Relaxed surfaces of VMg13Ni4O18 (P4/nmm)

Miller indices refer to the conventional cell with roughly a = 8.9 Å, c = 8.4 Å. A slab's termination, or an adsorbate's site, needn't be the most stable one. Unless it was free, the lattice is the bulk crystal's, which may come from another functional.

A (001) slab with CO added as an adsorbate (1 C, 26 Mg, 8 Ni, 37 O and 2 V atoms), relaxed in r2SCAN+U with the first 18 atoms held:
74
Lattice="8.9287 0 0 0 8.9287 0 0 0 20.894" pbc="T T F"
O 0.705 0.709 6.045
O 3.751 0.709 6.046
O 6.693 0.746 6.021
V 2.228 2.232 6.018
O 6.693 3.72 6.02
O 0.704 3.756 6.047
O 3.752 3.757 6.046
O 0.741 6.696 6.02
O 3.715 6.698 6.021
Mg 5.217 2.234 6.089
Mg 8.168 2.234 6.091
Mg 2.229 5.22 6.089
Mg 5.211 5.216 6.099
Mg 8.175 5.215 6.099
O 6.692 6.697 6.053
Mg 2.229 8.173 6.088
Mg 5.211 8.179 6.1
Mg 8.175 8.18 6.099
Ni 6.692 0.753 8.14
O 2.229 2.234 8.148
Ni 6.692 3.713 8.141
Ni 0.749 6.697 8.139
Ni 3.708 6.697 8.14
Mg 0.732 0.736 8.154
Mg 3.725 0.736 8.154
O 5.196 2.234 8.155
O 8.189 2.233 8.154
Mg 0.732 3.73 8.154
Mg 3.725 3.73 8.158
O 2.229 5.201 8.155
O 5.207 5.212 8.167
O 8.177 5.212 8.165
Mg 6.692 6.696 8.159
O 2.228 8.193 8.153
O 5.208 8.182 8.165
O 8.177 8.182 8.165
O 0.742 0.747 10.228
O 3.714 0.747 10.23
O 6.693 0.737 10.239
Mg 2.232 2.237 10.241
O 0.742 3.718 10.23
O 3.715 3.719 10.246
O 6.693 3.729 10.241
Mg 5.191 5.196 10.246
Mg 8.191 5.201 10.239
O 0.732 6.698 10.239
O 3.725 6.698 10.241
Mg 5.196 8.195 10.239
Mg 8.19 8.195 10.238
Ni 5.211 2.235 10.258
Ni 8.173 2.232 10.253
Ni 2.23 5.216 10.258
O 6.692 6.696 10.25
Ni 2.227 8.178 10.253
Mg 0.747 0.752 12.294
Mg 3.708 0.751 12.293
Mg 6.694 0.755 12.304
O 2.222 2.225 12.34
Mg 0.747 3.714 12.293
Mg 6.7 3.705 12.298
O 8.214 5.175 12.349
Mg 0.751 6.698 12.303
Mg 3.699 6.704 12.299
O 5.17 8.219 12.35
O 8.214 8.219 12.348
O 5.215 2.226 12.371
O 8.181 2.232 12.375
Mg 3.702 3.709 12.359
O 2.222 5.22 12.369
O 5.18 5.184 12.362
V 6.694 6.698 12.374
O 2.227 8.185 12.374
C 4.109 3.964 14.729
O 4.588 4.254 15.709

A (001) slab with CO added as an adsorbate (1 C, 26 Mg, 8 Ni, 37 O and 2 V atoms), relaxed in r2SCAN+U with the first 18 atoms held:
74
Lattice="8.9287 0 0 0 8.9287 0 0 0 20.894" pbc="T T F"
O 0.705 0.709 6.045
O 3.751 0.709 6.046
O 6.693 0.746 6.021
V 2.228 2.232 6.018
O 6.693 3.72 6.02
O 0.704 3.756 6.047
O 3.752 3.757 6.046
O 0.741 6.696 6.02
O 3.715 6.698 6.021
Mg 5.217 2.234 6.089
Mg 8.168 2.234 6.091
Mg 2.229 5.22 6.089
Mg 5.211 5.216 6.099
Mg 8.175 5.215 6.099
O 6.692 6.697 6.053
Mg 2.229 8.173 6.088
Mg 5.211 8.179 6.1
Mg 8.175 8.18 6.099
Ni 6.693 0.754 8.14
O 2.228 2.233 8.147
Ni 6.692 3.712 8.14
Ni 0.749 6.697 8.139
Ni 3.707 6.697 8.14
Mg 0.731 0.735 8.155
Mg 3.726 0.735 8.155
O 5.196 2.233 8.152
O 8.189 2.233 8.153
Mg 0.73 3.731 8.155
Mg 3.726 3.731 8.155
O 2.228 5.2 8.152
O 5.21 5.215 8.168
O 8.175 5.215 8.168
Mg 6.693 6.697 8.164
O 2.228 8.194 8.152
O 5.21 8.179 8.168
O 8.175 8.179 8.168
O 0.742 0.746 10.23
O 3.714 0.747 10.23
O 6.692 0.74 10.237
Mg 2.228 2.233 10.235
O 0.742 3.719 10.23
O 3.715 3.719 10.23
O 6.693 3.725 10.237
Mg 5.201 5.205 10.241
Mg 8.185 5.205 10.242
O 0.736 6.697 10.237
O 3.72 6.697 10.237
Mg 5.2 8.189 10.241
Mg 8.185 8.189 10.242
Ni 5.212 2.233 10.252
Ni 8.173 2.233 10.252
Ni 2.228 5.217 10.252
O 6.693 6.697 10.297
Ni 2.228 8.177 10.252
Mg 0.746 0.751 12.295
Mg 3.71 0.751 12.295
Mg 6.693 0.759 12.302
O 2.228 2.233 12.338
Mg 0.747 3.715 12.294
Mg 3.71 3.715 12.295
Mg 6.693 3.707 12.302
O 5.183 5.188 12.323
O 8.202 5.188 12.324
Mg 0.754 6.697 12.302
Mg 3.702 6.697 12.301
O 5.183 8.206 12.323
O 8.202 8.206 12.323
O 5.205 2.233 12.373
O 8.18 2.233 12.372
O 2.228 5.209 12.372
O 2.228 8.185 12.373
V 6.693 6.697 12.519
C 6.7 6.691 14.538
O 6.711 6.683 15.686

A (001) slab with H2O added as an adsorbate (2 H, 26 Mg, 8 Ni, 37 O and 2 V atoms), relaxed in r2SCAN+U with the first 18 atoms held:
75
Lattice="8.9287 0 0 0 8.9287 0 0 0 20.894" pbc="T T F"
O 0.705 0.709 6.045
O 3.751 0.709 6.046
O 6.693 0.746 6.021
V 2.228 2.232 6.018
O 6.693 3.72 6.02
O 0.704 3.756 6.047
O 3.752 3.757 6.046
O 0.741 6.696 6.02
O 3.715 6.698 6.021
Mg 5.217 2.234 6.089
Mg 8.168 2.234 6.091
Mg 2.229 5.22 6.089
Mg 5.211 5.216 6.099
Mg 8.175 5.215 6.099
O 6.692 6.697 6.053
Mg 2.229 8.173 6.088
Mg 5.211 8.179 6.1
Mg 8.175 8.18 6.099
Ni 6.692 0.754 8.141
O 2.23 2.234 8.148
Ni 6.691 3.713 8.14
Ni 0.749 6.697 8.138
Ni 3.708 6.696 8.14
Mg 0.732 0.737 8.153
Mg 3.726 0.737 8.154
O 5.196 2.234 8.159
O 8.188 2.233 8.153
Mg 0.732 3.73 8.154
Mg 3.726 3.73 8.161
O 2.23 5.2 8.155
O 5.207 5.211 8.168
O 8.177 5.212 8.164
Mg 6.691 6.696 8.159
O 2.229 8.193 8.153
O 5.208 8.183 8.165
O 8.176 8.183 8.164
O 0.742 0.746 10.224
O 3.719 0.749 10.23
O 6.689 0.74 10.244
Mg 2.232 2.238 10.24
O 0.741 3.719 10.227
O 6.689 3.727 10.241
Mg 5.188 5.195 10.25
Mg 8.193 5.203 10.235
O 0.731 6.7 10.235
O 3.726 6.698 10.24
O 6.692 6.697 10.248
Ni 2.226 8.177 10.25
Mg 5.197 8.194 10.238
Mg 8.191 8.195 10.237
Ni 5.208 2.236 10.266
Ni 8.175 2.231 10.251
O 3.719 3.715 10.254
Ni 2.23 5.215 10.258
Mg 3.699 0.74 12.287
Mg 6.702 0.749 12.308
Mg 0.749 0.753 12.292
O 2.218 2.22 12.324
Mg 0.749 3.714 12.296
Mg 6.715 3.714 12.282
O 8.216 5.175 12.343
Mg 0.752 6.699 12.301
Mg 3.699 6.702 12.297
O 5.168 8.219 12.347
O 8.219 8.222 12.346
O 5.226 2.215 12.426
O 8.181 2.234 12.369
Mg 3.67 3.728 12.387
O 2.215 5.226 12.361
O 5.181 5.183 12.365
V 6.697 6.702 12.372
O 2.227 8.183 12.367
H 4.704 2.842 14.186
O 4.093 3.511 14.558
H 4.645 4.299 14.637

A (001) slab with H2O added as an adsorbate (2 H, 26 Mg, 8 Ni, 37 O and 2 V atoms), relaxed in r2SCAN+U with the first 18 atoms held:
75
Lattice="8.9287 0 0 0 8.9287 0 0 0 20.894" pbc="T T F"
O 0.705 0.709 6.045
O 3.751 0.709 6.046
O 6.693 0.746 6.021
V 2.228 2.232 6.018
O 6.693 3.72 6.02
O 0.704 3.756 6.047
O 3.752 3.757 6.046
O 0.741 6.696 6.02
O 3.715 6.698 6.021
Mg 5.217 2.234 6.089
Mg 8.168 2.234 6.091
Mg 2.229 5.22 6.089
Mg 5.211 5.216 6.099
Mg 8.175 5.215 6.099
O 6.692 6.697 6.053
Mg 2.229 8.173 6.088
Mg 5.211 8.179 6.1
Mg 8.175 8.18 6.099
Ni 6.693 0.754 8.14
O 2.228 2.233 8.145
Ni 6.692 3.712 8.148
Ni 0.748 6.697 8.139
Ni 3.708 6.697 8.139
Mg 0.73 0.737 8.153
Mg 3.726 0.736 8.154
O 5.198 2.234 8.158
O 8.187 2.234 8.158
Mg 0.73 3.73 8.154
Mg 3.726 3.73 8.154
O 2.228 5.2 8.153
O 5.209 5.21 8.168
O 8.176 5.21 8.168
Mg 6.693 6.696 8.159
O 2.228 8.194 8.152
O 5.208 8.183 8.164
O 8.177 8.183 8.164
O 0.742 0.749 10.228
O 3.715 0.749 10.228
O 6.693 0.741 10.241
Mg 2.228 2.231 10.233
O 0.743 3.714 10.228
O 3.714 3.714 10.228
Mg 5.199 5.196 10.246
Mg 8.186 5.196 10.245
O 0.735 6.698 10.234
O 3.721 6.698 10.234
O 6.693 6.7 10.246
Mg 5.193 8.191 10.236
Mg 8.192 8.191 10.236
Ni 5.215 2.237 10.265
Ni 8.17 2.237 10.265
O 6.693 3.721 10.268
Ni 2.228 5.219 10.251
Ni 2.228 8.177 10.251
Mg 0.752 0.746 12.294
Mg 3.705 0.746 12.293
Mg 6.692 0.742 12.284
O 2.228 2.233 12.34
Mg 0.753 3.721 12.287
Mg 3.703 3.721 12.288
O 5.153 5.188 12.335
O 8.232 5.188 12.335
Mg 0.752 6.696 12.301
Mg 3.704 6.696 12.301
O 5.169 8.219 12.343
O 8.217 8.219 12.342
O 5.189 2.218 12.407
O 8.196 2.218 12.407
Mg 6.692 3.756 12.398
O 2.228 5.211 12.368
V 6.693 6.695 12.375
O 2.228 8.183 12.372
H 5.932 2.758 14.404
H 7.458 2.755 14.395
O 6.697 3.336 14.559

A (001) slab with H2O added as an adsorbate (2 H, 26 Mg, 8 Ni, 37 O and 2 V atoms), relaxed in r2SCAN+U with the first 18 atoms held:
75
Lattice="8.9287 0 0 0 8.9287 0 0 0 20.894" pbc="T T F"
O 0.705 0.709 6.045
O 3.751 0.709 6.046
O 6.693 0.746 6.021
V 2.228 2.232 6.018
O 6.693 3.72 6.02
O 0.704 3.756 6.047
O 3.752 3.757 6.046
O 0.741 6.696 6.02
O 3.715 6.698 6.021
Mg 5.217 2.234 6.089
Mg 8.168 2.234 6.091
Mg 2.229 5.22 6.089
Mg 5.211 5.216 6.099
Mg 8.175 5.215 6.099
O 6.692 6.697 6.053
Mg 2.229 8.173 6.088
Mg 5.211 8.179 6.1
Mg 8.175 8.18 6.099
Ni 6.694 0.753 8.141
O 2.227 2.232 8.146
Ni 6.693 3.713 8.141
Ni 0.748 6.698 8.139
Ni 3.709 6.698 8.14
Mg 0.73 0.734 8.156
Mg 3.726 0.735 8.154
O 5.199 2.232 8.154
O 8.189 2.232 8.156
Mg 0.73 3.731 8.155
Mg 3.726 3.73 8.153
O 2.227 5.203 8.154
O 5.207 5.211 8.165
O 8.179 5.213 8.166
Mg 6.692 6.696 8.162
O 2.227 8.193 8.154
O 5.208 8.184 8.166
O 8.178 8.182 8.167
O 0.739 0.743 10.238
O 6.701 0.734 10.247
O 3.712 0.751 10.226
Mg 2.23 2.234 10.234
O 0.745 3.719 10.23
O 3.713 3.717 10.225
O 6.696 3.728 10.241
Mg 5.199 5.204 10.243
Mg 8.185 5.204 10.246
O 0.728 6.703 10.244
O 3.72 6.698 10.239
Mg 5.199 8.191 10.244
Mg 8.183 8.189 10.244
Ni 5.213 2.235 10.253
Ni 8.174 2.234 10.256
Ni 2.233 5.217 10.252
O 6.691 6.695 10.25
Ni 2.232 8.179 10.254
Mg 0.759 0.763 12.3
Mg 3.714 0.751 12.294
Mg 6.676 0.773 12.305
O 2.231 2.235 12.342
Mg 0.75 3.714 12.294
Mg 3.714 3.717 12.294
Mg 6.692 3.718 12.306
O 5.165 5.166 12.335
Mg 0.782 6.683 12.287
Mg 3.723 6.7 12.311
O 5.168 8.234 12.329
O 5.205 2.239 12.372
O 8.179 2.235 12.377
O 2.236 5.209 12.373
O 8.232 5.175 12.36
V 6.686 6.695 12.431
O 2.231 8.183 12.375
O 8.234 8.232 12.419
H 7.804 7.687 14.12
O 7.162 7.106 14.6
H 7.679 6.37 14.943

A (001) slab (26 Mg, 8 Ni, 36 O and 2 V atoms), relaxed in r2SCAN+U with the first 18 atoms held:
72
Lattice="8.9287 0 0 0 8.9287 0 0 0 20.894" pbc="T T F"
O 0.705 0.709 6.045
O 3.751 0.709 6.046
O 6.693 0.746 6.021
V 2.228 2.232 6.018
O 6.693 3.72 6.02
O 0.704 3.756 6.047
O 3.752 3.757 6.046
O 0.741 6.696 6.02
O 3.715 6.698 6.021
Mg 5.217 2.234 6.089
Mg 8.168 2.234 6.091
Mg 2.229 5.22 6.089
Mg 5.211 5.216 6.099
Mg 8.175 5.215 6.099
O 6.692 6.697 6.053
Mg 2.229 8.173 6.088
Mg 5.211 8.179 6.1
Mg 8.175 8.18 6.099
Ni 6.693 0.753 8.141
O 2.228 2.233 8.147
Ni 6.692 3.713 8.141
Ni 0.749 6.697 8.14
Ni 3.708 6.697 8.141
Mg 0.731 0.735 8.154
Mg 3.726 0.735 8.155
O 5.197 2.233 8.155
O 8.188 2.233 8.155
Mg 0.731 3.73 8.155
Mg 3.725 3.73 8.154
O 2.228 5.202 8.155
O 5.208 5.212 8.166
O 8.178 5.212 8.166
Mg 6.692 6.697 8.16
O 2.228 8.193 8.154
O 5.208 8.182 8.166
O 8.178 8.182 8.166
O 0.743 0.748 10.231
O 3.713 0.749 10.23
O 6.693 0.737 10.242
Mg 2.229 2.233 10.237
O 0.744 3.718 10.23
O 3.713 3.717 10.231
O 6.693 3.728 10.242
Mg 5.196 5.2 10.242
Mg 8.19 5.2 10.242
O 0.732 6.698 10.242
O 3.723 6.697 10.241
O 6.692 6.697 10.249
Mg 5.195 8.194 10.242
Mg 8.19 8.194 10.241
Ni 5.213 2.233 10.255
Ni 8.172 2.233 10.256
Ni 2.229 5.217 10.255
Ni 2.228 8.177 10.256
Mg 0.747 0.751 12.298
Mg 3.71 0.751 12.298
Mg 6.692 0.758 12.306
O 2.229 2.233 12.345
Mg 0.746 3.715 12.298
Mg 3.711 3.715 12.298
Mg 6.693 3.71 12.307
O 5.169 5.174 12.349
Mg 0.755 6.697 12.305
Mg 3.706 6.698 12.307
O 5.169 8.221 12.35
O 5.206 2.233 12.377
O 8.18 2.234 12.375
O 2.228 5.21 12.376
O 8.216 5.174 12.35
V 6.696 6.699 12.378
O 2.229 8.184 12.375
O 8.216 8.22 12.351
